Relaxed structures from a DFT study of the asymmetric 67° grain boundary (-4 7 -1)/(1 -6 13) in C11b WSi2

They can include metastable forms and reference structures, such as a clean host or a free molecule. Learned potentials proposed many of the starting structures, and made any amorphous part.

A form of the boundary (162 Si and 81 W atoms), relaxed in r2SCAN:
243
Lattice="10.1438 0 0.001 3.5588 9.9901 0.0109 -0.8584 5.751 32.7542" pbc="T T T"
W 6.851 4.995 0.012
Si 7.87 2.581 0.142
Si 8.878 0.197 0.285
W 3.307 7.783 0.42
Si 4.319 5.377 0.554
Si 5.327 2.984 0.683
W 6.345 0.573 0.802
Si 10.915 8.154 0.948
Si 11.919 5.777 1.078
W 2.795 3.36 1.186
Si 3.807 0.952 1.34
Si 8.368 8.556 1.46
W 9.384 6.147 1.583
Si 10.407 3.734 1.741
Si 1.256 1.342 1.845
W 5.83 8.937 2.002
Si 6.851 6.52 2.144
Si 7.858 4.121 2.233
W 8.873 1.723 2.392
Si 3.308 9.3 2.594
Si 4.308 6.917 2.689
W 5.327 4.516 2.775
Si 6.345 2.106 2.944
Si 10.918 9.686 3.065
W 11.916 7.301 3.199
Si 2.78 4.911 3.309
Si 3.794 2.495 3.451
W 8.387 10.091 3.565
Si 9.4 7.682 3.698
Si 10.383 5.275 3.844
W 1.26 2.883 3.91
Si 5.857 10.488 4.123
Si 6.848 8.055 4.243
W 7.853 5.649 4.306
Si 8.891 3.269 4.525
Si 9.858 0.873 4.7
W 4.353 8.46 4.785
Si 5.365 6.06 4.998
W 7.335 1.241 5.107
Si 6.379 3.656 5.061
W 3.831 4.084 5.454
Si 2.824 6.495 5.5
Si 12.02 8.888 5.642
Si 4.796 1.614 5.702
W 10.374 6.798 5.901
Si 9.488 9.258 5.865
Si 1.244 4.295 5.984
Si 7.911 7.081 6.263
W 6.995 9.536 6.252
Si 4.601 10.196 6.646
Si 2.518 2.197 6.787
W 9.871 2.428 6.788
Si 7.26 2.574 7.148
Si 9.166 4.876 7.135
W 6.534 4.958 7.31
Si 4.141 4.001 7.754
Si 1.579 5.975 7.829
W 4.075 6.526 7.81
Si 6.396 7.512 7.946
Si 9.329 7.894 8.112
W 11.748 8.429 8.297
W 9.295 10.5 8.366
Si 4.009 9.035 8.505
Si 11.968 10.897 8.525
Si 6.659 9.982 8.625
Si 0.699 1.748 8.984
Si 5.694 2.965 9.159
W 3.138 2.383 9.285
Si 8.213 3.756 9.258
W 10.704 4.261 9.452
Si 3.055 4.933 9.63
Si 5.635 5.591 9.685
W 8.117 6.265 9.807
Si 10.675 6.813 9.957
Si 3.076 7.44 10.109
W 5.633 8.155 10.267
Si 8.174 8.794 10.326
Si 10.719 9.435 10.391
W 3.12 10.043 10.668
Si 5.634 10.672 10.84
Si 8.226 11.32 10.904
W 7.172 1.973 10.956
Si 9.694 2.588 11.127
Si 2.071 3.26 11.35
W 4.647 3.902 11.46
Si 7.154 4.538 11.534
Si 9.687 5.167 11.629
W 2.085 5.802 11.844
Si 4.625 6.439 11.973
Si 7.183 7.084 12.054
W 9.699 7.74 12.191
Si 2.081 8.361 12.351
Si 4.633 9.016 12.513
W 7.193 9.633 12.623
Si 9.726 10.271 12.731
Si 12.251 10.934 12.868
W 4.63 11.566 13.055
Si 6.175 2.845 13.24
Si 7.181 12.19 13.162
W 8.685 3.489 13.393
Si 1.066 4.132 13.559
Si 3.627 4.768 13.667
W 6.166 5.413 13.809
Si 8.692 6.045 13.93
Si 11.226 6.7 14.057
W 3.622 7.326 14.208
Si 6.163 7.955 14.342
Si 8.707 8.612 14.457
W 11.233 9.246 14.598
Si 3.622 9.877 14.748
Si 6.174 10.53 14.866
W 8.71 11.159 14.995
Si 11.235 11.8 15.131
Si 3.634 12.449 15.259
W 2.611 3.094 15.404
Si 5.146 3.725 15.53
Si 7.69 4.376 15.64
W 10.22 5.011 15.788
Si 2.608 5.643 15.93
Si 5.157 6.295 16.047
W 7.694 6.931 16.183
Si 10.225 7.561 16.324
Si 2.619 8.18 16.442
W 5.151 8.811 16.583
Si 7.687 9.446 16.719
Si 10.236 10.098 16.836
W 2.624 10.73 16.979
Si 5.154 11.365 17.126
Si 7.698 12.017 17.236
W 10.233 12.647 17.362
Si 9.21 3.292 17.507
Si 1.609 3.941 17.635
W 4.135 4.582 17.771
Si 6.67 5.211 17.9
Si 9.222 5.864 18.018
W 1.611 6.496 18.168
Si 4.137 7.129 18.309
Si 6.681 7.786 18.424
W 9.222 8.415 18.558
Si 1.618 9.041 18.709
Si 4.152 9.696 18.836
W 6.678 10.328 18.957
Si 9.217 10.973 19.099
Si 11.778 11.609 19.207
W 4.159 12.252 19.373
Si 6.669 12.896 19.526
Si 5.663 3.551 19.604
W 8.214 4.176 19.712
Si 0.593 4.807 19.898
Si 3.119 5.47 20.035
W 5.651 6.108 20.143
Si 8.211 6.725 20.253
Si 10.764 7.38 20.415
W 3.145 8.001 20.576
Si 5.661 8.658 20.712
Si 8.219 9.302 20.793
W 10.759 9.939 20.922
Si 3.157 10.574 21.137
Si 5.69 11.203 21.232
W 8.197 11.839 21.306
Si 10.773 12.481 21.416
Si 3.15 13.153 21.639
W 5.672 13.768 21.81
Si 4.618 4.421 21.862
Si 7.21 5.069 21.926
W 9.724 5.698 22.098
Si 2.125 6.306 22.375
Si 4.67 6.947 22.44
W 7.211 7.587 22.499
Si 9.768 8.301 22.657
Si 2.169 8.929 22.809
W 4.727 9.476 22.959
Si 7.209 10.15 23.081
Si 9.789 10.808 23.137
W 2.14 11.48 23.314
Si 4.631 11.985 23.508
W 9.706 13.358 23.481
Si 7.15 12.776 23.607
Si 12.145 13.993 23.782
Si 6.185 5.759 24.141
Si 0.876 4.844 24.241
Si 8.835 6.706 24.261
W 3.549 5.241 24.4
W 1.096 7.312 24.469
Si 3.516 7.847 24.654
Si 6.448 8.229 24.82
Si 11.265 9.766 24.937
W 8.77 9.216 24.956
Si 8.704 11.74 25.012
W 6.31 10.783 25.456
Si 3.678 10.865 25.631
Si 5.584 13.168 25.618
W 2.974 13.313 25.978
Si 10.326 13.544 25.979
Si 8.244 5.546 26.12
W 5.849 6.205 26.514
Si 4.933 8.66 26.503
Si 11.6 11.446 26.782
Si 3.356 6.483 26.901
W 2.47 8.943 26.865
Si 0.824 6.853 27.124
Si 8.048 14.127 27.064
Si 10.02 9.246 27.266
W 9.013 11.657 27.312
Si 6.465 12.085 27.705
W 5.509 14.5 27.659
Si 7.48 9.681 27.768
W 8.491 7.281 27.981
Si 2.986 14.868 28.066
Si 3.953 12.472 28.241
Si 5.996 7.686 28.523
W 4.991 10.092 28.46
Si 6.987 5.253 28.643
Si 2.462 10.466 28.922
W 11.584 12.858 28.856
Si 3.445 8.059 29.068
W 4.457 5.65 29.201
Si 9.05 13.247 29.315
Si 10.064 10.83 29.457
W 0.928 8.44 29.567
Si 1.926 6.055 29.701
Si 6.499 13.635 29.822
W 7.517 11.225 29.991
Si 8.537 8.824 30.077
Si 9.537 6.441 30.172
W 3.971 14.018 30.374
Si 4.986 11.62 30.533
Si 5.993 9.221 30.622
W 7.014 6.804 30.764
Si 11.588 14.399 30.921
Si 2.438 12.007 31.026
W 3.46 9.594 31.183
Si 4.476 7.185 31.306
Si 9.037 14.789 31.426
W 10.049 12.381 31.58
Si 0.925 9.964 31.688
Si 1.929 7.587 31.818
W 6.499 15.168 31.964
Si 7.517 12.757 32.083
Si 8.526 10.364 32.212
W 9.537 7.958 32.346
Si 3.966 15.544 32.481
Si 4.975 13.161 32.624

A form of the boundary (162 Si and 81 W atoms), relaxed in r2SCAN:
243
Lattice="10.1438 0 -0.0046 3.5588 9.9901 0.0059 -0.9355 5.718 32.7951" pbc="T T T"
W 6.851 4.995 0.001
Si 7.87 2.581 0.129
Si 8.877 0.198 0.272
W 3.307 7.783 0.408
Si 4.319 5.375 0.544
Si 5.327 2.984 0.672
W 6.346 0.573 0.792
Si 10.915 8.154 0.939
Si 11.917 5.777 1.066
W 2.797 3.359 1.177
Si 3.808 0.952 1.331
Si 8.366 8.557 1.451
W 9.38 6.146 1.572
Si 10.406 3.735 1.728
Si 1.257 1.342 1.833
W 5.828 8.936 1.995
Si 6.848 6.519 2.135
Si 7.856 4.122 2.223
W 8.868 1.724 2.382
Si 3.303 9.295 2.574
Si 4.305 6.916 2.678
W 5.327 4.512 2.771
Si 6.344 2.106 2.921
Si 10.918 9.692 3.069
W 11.914 7.298 3.183
Si 2.781 4.91 3.3
Si 3.795 2.494 3.448
W 8.394 10.095 3.562
Si 9.393 7.676 3.683
Si 10.38 5.278 3.836
W 1.26 2.883 3.898
Si 5.863 10.485 4.12
Si 6.837 8.05 4.237
W 7.847 5.649 4.293
Si 8.886 3.276 4.508
Si 9.887 0.869 4.651
W 4.335 8.457 4.773
Si 5.357 6.061 4.992
W 7.347 1.236 5.143
Si 6.378 3.657 5.064
W 3.834 4.084 5.452
Si 2.822 6.487 5.501
Si 11.989 8.838 5.571
Si 4.79 1.614 5.73
Si 9.458 9.241 5.825
W 10.368 6.803 5.895
Si 1.266 4.313 5.959
W 6.987 9.531 6.24
Si 7.897 7.067 6.27
W 9.888 2.422 6.733
Si 4.608 10.161 6.654
Si 2.491 2.191 6.784
Si 7.269 2.652 7.197
Si 9.16 4.868 7.166
W 6.503 4.988 7.294
Si 11.922 10.612 7.541
Si 4.13 3.987 7.763
Si 1.546 5.951 7.842
W 4.042 6.516 7.821
Si 6.357 7.522 7.935
Si 9.306 7.896 8.116
W 11.723 8.373 8.329
W 9.308 10.506 8.268
Si 3.965 9.047 8.538
Si 6.627 9.976 8.617
Si 0.607 1.714 8.985
Si 5.664 2.92 9.184
W 3.098 2.365 9.283
Si 8.165 3.734 9.321
W 10.663 4.234 9.444
Si 3.018 4.914 9.635
Si 5.596 5.577 9.691
W 8.08 6.248 9.805
Si 10.633 6.792 9.98
Si 3.051 7.426 10.138
W 5.612 8.136 10.267
Si 8.148 8.781 10.335
Si 10.726 9.479 10.372
W 3.105 9.999 10.71
Si 5.597 10.657 10.844
Si 8.175 11.311 10.93
W 7.1 1.98 11.043
Si 9.622 2.533 11.097
Si 2.021 3.235 11.354
W 4.597 3.892 11.465
Si 7.106 4.532 11.553
Si 9.647 5.138 11.636
W 2.04 5.777 11.853
Si 4.586 6.424 11.985
Si 7.144 7.071 12.063
W 9.656 7.728 12.195
Si 2.033 8.346 12.357
Si 4.571 9.002 12.512
W 7.149 9.615 12.629
Si 9.683 10.251 12.741
Si 12.204 10.912 12.885
W 4.586 11.551 13.065
Si 7.134 12.173 13.173
Si 6.126 2.821 13.252
W 8.643 3.473 13.407
Si 1.019 4.11 13.565
Si 3.58 4.749 13.677
W 6.121 5.397 13.82
Si 8.649 6.027 13.937
Si 11.183 6.68 14.066
W 3.58 7.304 14.22
Si 6.116 7.937 14.35
Si 8.663 8.594 14.468
W 11.186 9.222 14.614
Si 3.577 9.858 14.758
Si 6.125 10.511 14.874
W 8.658 11.14 15.011
Si 11.188 11.779 15.141
Si 3.586 12.428 15.269
W 2.564 3.073 15.414
Si 5.1 3.707 15.541
Si 7.645 4.353 15.648
W 10.173 4.991 15.798
Si 2.562 5.623 15.94
Si 5.11 6.275 16.058
W 7.646 6.909 16.192
Si 10.178 7.541 16.334
Si 2.589 8.167 16.463
W 5.121 8.799 16.604
Si 7.658 9.433 16.738
Si 10.205 10.085 16.857
W 2.594 10.717 16.999
Si 5.122 11.355 17.148
Si 7.667 12.002 17.255
W 10.203 12.635 17.383
Si 9.181 3.28 17.528
Si 1.579 3.929 17.655
W 4.109 4.568 17.785
Si 6.642 5.197 17.922
Si 9.19 5.851 18.039
W 1.581 6.486 18.182
Si 4.104 7.114 18.328
Si 6.651 7.771 18.446
W 9.187 8.404 18.577
Si 1.584 9.028 18.73
Si 4.118 9.681 18.859
W 6.646 10.311 18.976
Si 9.187 10.959 19.119
Si 11.748 11.598 19.232
W 4.124 12.235 19.389
Si 6.641 12.888 19.544
Si 5.633 3.535 19.623
W 8.182 4.157 19.732
Si 0.563 4.797 19.912
Si 3.084 5.457 20.056
W 5.618 6.093 20.167
Si 8.196 6.706 20.284
Si 10.735 7.362 20.44
W 3.111 7.98 20.601
Si 5.623 8.637 20.733
Si 8.181 9.284 20.811
W 10.727 9.931 20.943
Si 3.12 10.57 21.161
Si 5.662 11.176 21.243
W 8.171 11.816 21.331
Si 10.746 12.473 21.442
Si 3.146 13.175 21.699
W 5.667 13.728 21.753
Si 4.592 4.397 21.867
Si 7.17 5.051 21.952
W 9.662 5.709 22.086
Si 2.041 6.229 22.425
Si 4.62 6.927 22.461
W 7.155 7.572 22.529
Si 9.716 8.282 22.658
Si 2.135 8.917 22.816
W 4.687 9.46 22.991
Si 7.171 10.131 23.105
Si 9.75 10.794 23.162
W 2.104 11.474 23.352
Si 4.602 11.974 23.475
W 9.67 13.343 23.513
Si 7.103 12.788 23.613
Si 12.16 13.994 23.812
Si 6.14 5.732 24.179
Si 8.802 6.661 24.259
W 3.459 5.202 24.529
W 1.044 7.335 24.467
Si 3.461 7.812 24.681
Si 6.41 8.186 24.862
W 8.725 9.192 24.976
Si 11.222 9.757 24.955
Si 8.637 11.722 25.034
Si 0.845 5.097 25.255
W 6.265 10.72 25.502
Si 3.608 10.84 25.63
Si 5.498 13.056 25.599
Si 10.276 13.517 26.012
Si 8.159 5.547 26.143
W 2.879 13.286 26.064
Si 4.87 8.641 26.527
W 5.78 6.177 26.556
Si 11.501 11.395 26.837
W 2.399 8.905 26.902
Si 3.309 6.467 26.972
Si 7.977 14.094 27.066
Si 0.778 6.87 27.225
Si 9.945 9.221 27.295
W 8.933 11.624 27.345
Si 6.39 12.051 27.732
W 5.42 14.472 27.653
Si 7.411 9.647 27.804
W 8.432 7.251 28.023
Si 2.88 14.839 28.145
Si 3.881 12.432 28.288
W 4.92 10.059 28.503
Si 5.93 7.658 28.56
Si 6.904 5.223 28.676
W 11.507 12.825 28.899
Si 2.388 10.43 28.96
Si 3.374 8.032 29.114
W 4.373 5.613 29.235
Si 8.972 13.214 29.348
Si 9.987 10.798 29.497
W 0.853 8.41 29.613
Si 1.849 6.016 29.727
Si 6.424 13.602 29.876
W 7.441 11.196 30.026
Si 8.462 8.792 30.119
Si 9.465 6.413 30.223
W 3.9 13.984 30.414
Si 4.911 11.586 30.573
Si 5.919 9.189 30.661
W 6.94 6.772 30.801
Si 11.51 14.366 30.963
Si 2.361 11.973 31.068
W 3.387 9.562 31.225
Si 4.401 7.151 31.346
Si 8.959 14.756 31.465
W 9.971 12.349 31.619
Si 0.85 9.931 31.73
Si 1.852 7.554 31.858
W 6.422 15.135 32.004
Si 7.441 12.724 32.124
Si 8.448 10.333 32.252
W 9.46 7.925 32.388
Si 3.89 15.51 32.524
Si 4.897 13.127 32.667
